Relaxed structures: Pm-3m NdZn(111) on Fm-3m CdF2(111)

4 cells of NdZn(111) on 7 of CdF2(111), with [01-1] along [2-31]; the film is strained by −2.6% and −2.6% in the plane and +2.7% along its normal. The learned potential PET-MAD placed the film on the substrate, for up to three pairs of terminations. DFT then relaxed up to 6 Å on each side of the interface, with the rest of the substrate held and the rest of the film rigid, and the same atoms of each slab alone.

The interface (42 Cd, 84 F, 24 Nd and 24 Zn atoms), relaxed in r2SCAN+rVV10:
174
Lattice="-1.9016 9.8809 0 -7.6063 -6.5872 0 0 0 44.8" pbc="T T F"
F -7.605 -6.583 6.574
F -5.703 -3.29 6.574
F -7.605 0.004 6.574
F -3.802 0.004 6.574
F -5.703 3.297 6.574
F -1.9 3.297 6.574
F -3.802 6.591 6.574
Cd -7.603 -2.193 7.352
Cd -3.8 -2.193 7.352
Cd -5.701 1.1 7.352
Cd -1.898 1.1 7.352
Cd -7.603 4.394 7.352
Cd -3.8 4.394 7.352
Cd -1.898 7.687 7.352
F -7.604 -4.39 8.148
F -5.703 -1.096 8.148
F -1.899 -1.096 8.148
F -7.604 2.197 8.148
F -3.801 2.197 8.148
F -5.703 5.491 8.148
F -1.899 5.491 8.148
F -7.605 -2.195 9.691
F -3.802 -2.195 9.691
F -5.704 1.099 9.691
F -1.901 1.099 9.691
F -7.605 4.393 9.691
F -3.802 4.393 9.691
F -1.901 7.686 9.691
Cd -7.606 -4.391 10.454
Cd -5.704 -1.098 10.454
Cd -1.901 -1.098 10.454
Cd -7.606 2.196 10.454
Cd -3.803 2.196 10.454
Cd -5.704 5.49 10.454
Cd -1.901 5.489 10.454
F -5.705 -3.294 11.237
F -7.607 0 11.237
F -3.804 0 11.237
F 0 0 11.237
F -5.705 3.293 11.237
F -1.902 3.293 11.237
F -3.804 6.587 11.237
F -7.606 -4.391 12.776
F -5.705 -1.098 12.776
F -1.902 -1.098 12.776
F -7.606 2.196 12.776
F -3.803 2.196 12.776
F -5.705 5.489 12.776
F -1.902 5.489 12.776
Cd -5.705 -3.294 13.552
Cd -7.606 0 13.552
Cd -3.803 0 13.552
Cd 0 0 13.552
Cd -5.705 3.294 13.552
Cd -1.902 3.294 13.552
Cd -3.803 6.587 13.552
F -7.606 -2.196 14.328
F -3.803 -2.196 14.328
F -5.705 1.098 14.328
F -1.902 1.098 14.328
F -7.606 4.392 14.328
F -3.803 4.391 14.328
F -1.902 7.685 14.328
F -5.705 -3.294 15.881
F -7.606 0 15.881
F -3.803 0 15.881
F 0 0 15.881
F -5.705 3.294 15.881
F -1.902 3.294 15.881
F -3.803 6.587 15.881
Cd -7.606 -2.196 16.657
Cd -3.803 -2.196 16.657
Cd -5.705 1.098 16.657
Cd -1.902 1.098 16.657
Cd -7.606 4.392 16.657
Cd -3.803 4.391 16.657
Cd -1.902 7.685 16.657
F -7.606 -4.391 17.434
F -5.705 -1.098 17.434
F -1.902 -1.098 17.434
F -7.606 2.196 17.434
F -3.803 2.196 17.434
F -5.705 5.489 17.434
F -1.902 5.489 17.434
F -3.719 -2.229 19.05
F -7.605 -2.14 18.969
F -1.912 1.114 18.954
F -5.715 1.163 19.043
F -7.518 4.34 18.989
F -3.766 4.363 19.011
F -2.033 7.525 19.051
Cd -7.575 -4.491 19.741
Cd -1.855 -1.026 19.702
Cd -7.697 2.125 19.691
Cd -5.676 5.506 19.731
Cd -5.727 -1.064 19.789
Cd -3.814 2.194 19.768
Cd -1.864 5.412 19.8
F -9.447 3.228 20.408
F -1.849 3.223 20.425
F -5.851 -3.224 20.467
F -3.766 -0.001 20.458
F -7.661 0.005 20.674
F -6.484 2.475 21.511
F -3.695 8.326 21.839
F -2.607 5.335 21.992
F -7.811 -4.674 22.127
F -5.511 -1.032 22.166
F -3.738 2.02 22.152
Cd -5.657 4.526 22.233
Cd -1.986 3.195 22.642
Cd -5.818 -3.414 22.712
Cd -3.517 -0.219 22.707
Cd -7.186 0.703 22.874
F -7.786 -2.216 23.184
Cd -2.653 7.171 23.513
Cd -8.696 3.759 23.804
F -3.246 -2.124 23.851
F -1.834 0.534 23.999
F -5.367 4.215 24.615
F -4.449 0.929 24.806
F -1.937 3.163 24.931
F -5.87 -1.947 25.188
Nd -8.101 -1.568 25.338
Nd -4.145 -3.455 25.394
Nd -6.168 2.252 25.718
Nd -2.448 1.039 26.116
Zn -2.573 7.662 26.139
Zn -6.703 -5.656 26.422
F -3.16 -1.296 26.393
F -7.625 0.496 26.362
F -4.065 2.665 26.686
Zn -3.19 5.734 27.716
Zn -6.144 -2.225 28.021
Zn -1.279 3.896 28.141
Zn -6.275 5.147 28.132
Zn -2.209 9.133 28.119
Zn -5.128 0.272 28.406
Nd -3.146 -1.939 28.747
Nd -8.075 0.062 28.834
Nd -4.135 3.204 29.01
Nd -7.125 -4.799 29.154
Zn -7.074 2.801 29.733
Zn -2.363 0.835 29.827
Zn -3.199 5.991 30.406
Zn -6.072 -2.091 30.513
Nd -5.129 0.542 31.279
Nd -1.325 3.835 31.279
Nd -6.079 5.482 31.279
Nd -2.276 8.776 31.279
Zn -7.03 -4.948 32.362
Zn -3.227 -1.654 32.362
Zn -7.981 -0.007 32.362
Zn -4.178 3.286 32.362
Nd -6.079 -2.204 33.468
Nd -2.276 1.089 33.468
Nd -7.03 2.736 33.468
Nd -3.227 6.03 33.468
Zn -5.131 0.541 34.722
Zn -1.328 3.834 34.722
Zn -6.081 5.481 34.722
Zn -2.278 8.775 34.722
Nd -7.031 -4.958 35.718
Nd -3.227 -1.665 35.718
Nd -7.981 -0.018 35.718
Nd -4.178 3.276 35.718
Zn -6.077 -2.212 36.842
Zn -2.273 1.082 36.842
Zn -7.027 2.729 36.842
Zn -3.224 6.022 36.842
Nd -5.127 0.53 37.913
Nd -1.323 3.824 37.913
Nd -6.077 5.471 37.913
Nd -2.274 8.764 37.913

The strained slab of Pm-3m NdZn(111) alone (24 Nd and 24 Zn atoms), relaxed in r2SCAN+rVV10:
48
Lattice="-1.9016 9.8809 0 -7.6063 -6.5872 0 0 0 25.6" pbc="T T F"
Nd -8.182 -1.839 6.843
Nd -5.59 6.489 6.84
Zn -6.609 -4.568 7.247
Zn -2.543 7.175 7.568
Nd -2.033 0.454 7.844
Nd -7.103 2.21 7.844
Zn -3.305 4.986 8.509
Zn -5.09 -0.186 8.551
Zn -5.901 -2.52 8.795
Zn -1.4 3.204 9.137
Zn -5.907 4.767 9.135
Zn -2.032 8.657 9.407
Nd -3.03 -2.259 10.031
Nd -7.996 -0.537 10.026
Nd -6.817 -5.147 10.149
Nd -4.178 2.468 10.07
Zn -2.033 0.558 11.048
Zn -7.043 2.294 11.047
Zn -3.169 5.369 11.339
Zn -5.924 -2.584 11.459
Nd -5.015 0.044 12.337
Nd -1.212 3.338 12.337
Nd -5.966 4.985 12.337
Nd -2.163 8.278 12.337
Zn -6.917 -5.445 13.42
Zn -3.114 -2.152 13.42
Zn -7.868 -0.505 13.42
Zn -4.065 2.789 13.42
Nd -5.966 -2.702 14.527
Nd -2.163 0.592 14.527
Nd -6.917 2.239 14.527
Nd -3.113 5.532 14.527
Zn -5.017 0.043 15.781
Zn -1.214 3.337 15.781
Zn -5.968 4.983 15.781
Zn -2.165 8.277 15.781
Nd -6.917 -5.456 16.776
Nd -3.114 -2.162 16.776
Nd -7.868 -0.515 16.776
Nd -4.065 2.778 16.776
Zn -5.963 -2.71 17.9
Zn -2.16 0.584 17.9
Zn -6.914 2.231 17.9
Zn -3.111 5.524 17.9
Nd -5.013 0.032 18.971
Nd -1.21 3.326 18.971
Nd -5.964 4.973 18.971
Nd -2.161 8.266 18.971

The interface (42 Cd, 84 F, 24 Nd and 24 Zn atoms), relaxed in r2SCAN+rVV10:
174
Lattice="-1.9016 9.8809 0 -7.6063 -6.5872 0 0 0 44.8" pbc="T T F"
F -7.605 -6.583 6.566
F -5.703 -3.29 6.566
F -7.605 0.004 6.566
F -3.802 0.004 6.566
F -5.703 3.297 6.566
F -1.9 3.297 6.566
F -3.802 6.591 6.566
Cd -7.603 -2.193 7.344
Cd -3.8 -2.193 7.344
Cd -5.701 1.1 7.344
Cd -1.898 1.1 7.344
Cd -7.603 4.394 7.344
Cd -3.8 4.394 7.344
Cd -1.898 7.687 7.344
F -7.604 -4.39 8.14
F -5.703 -1.096 8.14
F -1.899 -1.096 8.14
F -7.604 2.197 8.14
F -3.801 2.197 8.14
F -5.703 5.491 8.14
F -1.899 5.491 8.14
F -7.605 -2.195 9.683
F -3.802 -2.195 9.683
F -5.704 1.099 9.683
F -1.901 1.099 9.683
F -7.605 4.393 9.683
F -3.802 4.393 9.683
F -1.901 7.686 9.683
Cd -7.606 -4.391 10.446
Cd -5.704 -1.098 10.446
Cd -1.901 -1.098 10.446
Cd -7.606 2.196 10.446
Cd -3.803 2.196 10.446
Cd -5.704 5.49 10.446
Cd -1.901 5.489 10.446
F -5.705 -3.294 11.229
F -7.607 0 11.229
F -3.804 0 11.229
F 0 0 11.229
F -5.705 3.293 11.229
F -1.902 3.293 11.229
F -3.804 6.587 11.229
F -7.606 -4.391 12.768
F -5.705 -1.098 12.768
F -1.902 -1.098 12.768
F -7.606 2.196 12.768
F -3.803 2.196 12.768
F -5.705 5.489 12.768
F -1.902 5.489 12.768
Cd -5.705 -3.294 13.544
Cd -7.606 0 13.544
Cd -3.803 0 13.544
Cd 0 0 13.544
Cd -5.705 3.294 13.544
Cd -1.902 3.294 13.544
Cd -3.803 6.587 13.544
F -7.606 -2.196 14.32
F -3.803 -2.196 14.32
F -5.705 1.098 14.32
F -1.902 1.098 14.32
F -7.606 4.392 14.32
F -3.803 4.391 14.32
F -1.902 7.685 14.32
F -5.705 -3.294 15.873
F -7.606 0 15.873
F -3.803 0 15.873
F 0 0 15.873
F -5.705 3.294 15.873
F -1.902 3.294 15.873
F -3.803 6.587 15.873
Cd -7.606 -2.196 16.649
Cd -3.803 -2.196 16.649
Cd -5.705 1.098 16.649
Cd -1.902 1.098 16.649
Cd -7.606 4.392 16.649
Cd -3.803 4.391 16.649
Cd -1.902 7.685 16.649
F -7.606 -4.391 17.425
F -5.705 -1.098 17.425
F -1.902 -1.098 17.425
F -7.606 2.196 17.425
F -3.803 2.196 17.425
F -5.705 5.489 17.425
F -1.902 5.489 17.425
F -7.617 -2.197 18.926
F -7.561 4.399 18.936
F -3.714 -2.254 18.974
F -5.785 1.143 18.999
F -1.889 1.15 18.993
F -3.743 4.382 19.009
F -1.909 7.701 19.07
Cd -7.518 -4.359 19.67
Cd -5.732 -1.167 19.704
Cd -3.864 2.198 19.684
Cd -5.668 5.529 19.726
Cd -1.853 -1.058 19.774
Cd -7.611 2.235 19.77
Cd -1.888 5.52 19.794
F -3.874 -0.083 20.293
F -7.544 -6.386 20.589
F -5.697 -3.287 20.568
F -7.578 -0.177 20.613
F -1.719 3.337 20.583
F -5.751 3.474 20.638
F -3.791 6.434 20.791
F -3.779 2.031 21.855
F -1.928 -0.855 22.002
F -7.71 2.063 21.985
Cd -4.013 -0.209 22.605
Cd -2.067 2.991 22.693
Cd -6.507 4.367 22.707
Cd -6.671 0.273 22.825
F -1.211 5.032 22.826
Cd -9.376 3.178 23.041
Cd -4.799 6.866 23.109
F -5.83 2.369 23.891
F -2.788 1.432 24.172
F -3.295 4.148 24.345
F -0.603 2.905 24.435
F -8.255 0.541 24.452
F -6.475 -1.684 24.748
Nd -1.173 5.089 25.111
Cd -7.259 4.807 25.45
Nd -4.563 2.573 25.64
Nd -4.444 -1.59 25.765
Nd -1.027 1.012 25.78
F -1.774 -1.23 26.167
F -5.758 0.462 26.203
F -3.371 0.585 26.28
F -2.281 2.995 26.37
Zn -8.034 2.635 27.432
Zn -4.356 5.475 27.359
Zn -6.919 -2.756 27.694
Zn -3.3 0.646 28.311
Nd -3.204 8.099 28.41
Nd -6.378 0.146 28.464
Nd -6.958 5.056 28.481
Nd -2.233 3.622 28.642
Zn -4.248 -1.893 29.296
Zn -0.519 1.162 29.282
Zn -5.043 2.748 29.35
Zn -1.36 6.174 29.941
Nd -8.01 2.407 30.713
Nd -7.007 -2.741 30.824
Nd -4.336 5.592 30.798
Nd -3.248 0.642 30.969
Zn -6.121 0.105 31.723
Zn -2.318 3.398 31.723
Zn -7.072 5.045 31.723
Zn -3.268 8.339 31.723
Nd -4.219 -2.091 32.806
Nd -0.416 1.203 32.806
Nd -5.17 2.849 32.806
Nd -1.367 6.143 32.806
Zn -7.072 -2.635 34.066
Zn -3.269 0.659 34.066
Zn -8.023 2.306 34.066
Zn -4.22 5.599 34.066
Nd -6.122 0.103 35.014
Nd -2.319 3.397 35.014
Nd -7.073 5.044 35.014
Nd -3.27 8.337 35.014
Zn -4.218 -2.102 36.402
Zn -0.414 1.192 36.402
Zn -5.168 2.839 36.402
Zn -1.365 6.132 36.402
Nd -7.068 -2.651 37.591
Nd -3.265 0.643 37.591
Nd -8.019 2.29 37.591
Nd -4.216 5.584 37.591
Zn -6.119 0.094 37.948
Zn -2.316 3.387 37.948
Zn -7.07 5.034 37.948
Zn -3.267 8.328 37.948

The strained slab of Pm-3m NdZn(111) alone (24 Nd and 24 Zn atoms), relaxed in r2SCAN+rVV10:
48
Lattice="-1.9016 9.8809 0 -7.6063 -6.5872 0 0 0 25.6" pbc="T T F"
Nd -4.078 -2.275 7.196
Nd -0.275 1.019 7.196
Nd -5.029 2.666 7.196
Nd -1.226 5.959 7.195
Zn -6.932 -2.829 8.255
Zn -3.129 0.465 8.255
Zn -7.883 2.112 8.255
Zn -4.08 5.405 8.255
Nd -5.986 -0.101 9.369
Nd -2.183 3.193 9.369
Nd -6.937 4.84 9.369
Nd -3.134 8.133 9.369
Zn -4.088 -2.308 10.294
Zn -0.285 0.985 10.294
Zn -5.039 2.632 10.294
Zn -1.236 5.926 10.294
Nd -6.937 -2.85 11.541
Nd -3.134 0.444 11.541
Nd -7.888 2.091 11.541
Nd -4.085 5.384 11.541
Zn -5.984 -0.098 12.442
Zn -2.18 3.195 12.442
Zn -6.934 4.842 12.442
Zn -3.131 8.136 12.442
Nd -4.082 -2.294 13.525
Nd -0.279 1 13.525
Nd -5.033 2.646 13.525
Nd -1.23 5.94 13.525
Zn -6.935 -2.838 14.785
Zn -3.132 0.456 14.785
Zn -7.886 2.103 14.785
Zn -4.083 5.396 14.785
Nd -5.985 -0.1 15.733
Nd -2.182 3.194 15.733
Nd -6.936 4.841 15.733
Nd -3.132 8.134 15.733
Zn -4.08 -2.305 17.121
Zn -0.277 0.989 17.121
Zn -5.031 2.636 17.121
Zn -1.228 5.929 17.121
Nd -6.931 -2.853 18.31
Nd -3.128 0.44 18.31
Nd -7.882 2.087 18.31
Nd -4.078 5.381 18.31
Zn -5.982 -0.109 18.667
Zn -2.179 3.184 18.667
Zn -6.933 4.831 18.667
Zn -3.13 8.125 18.667
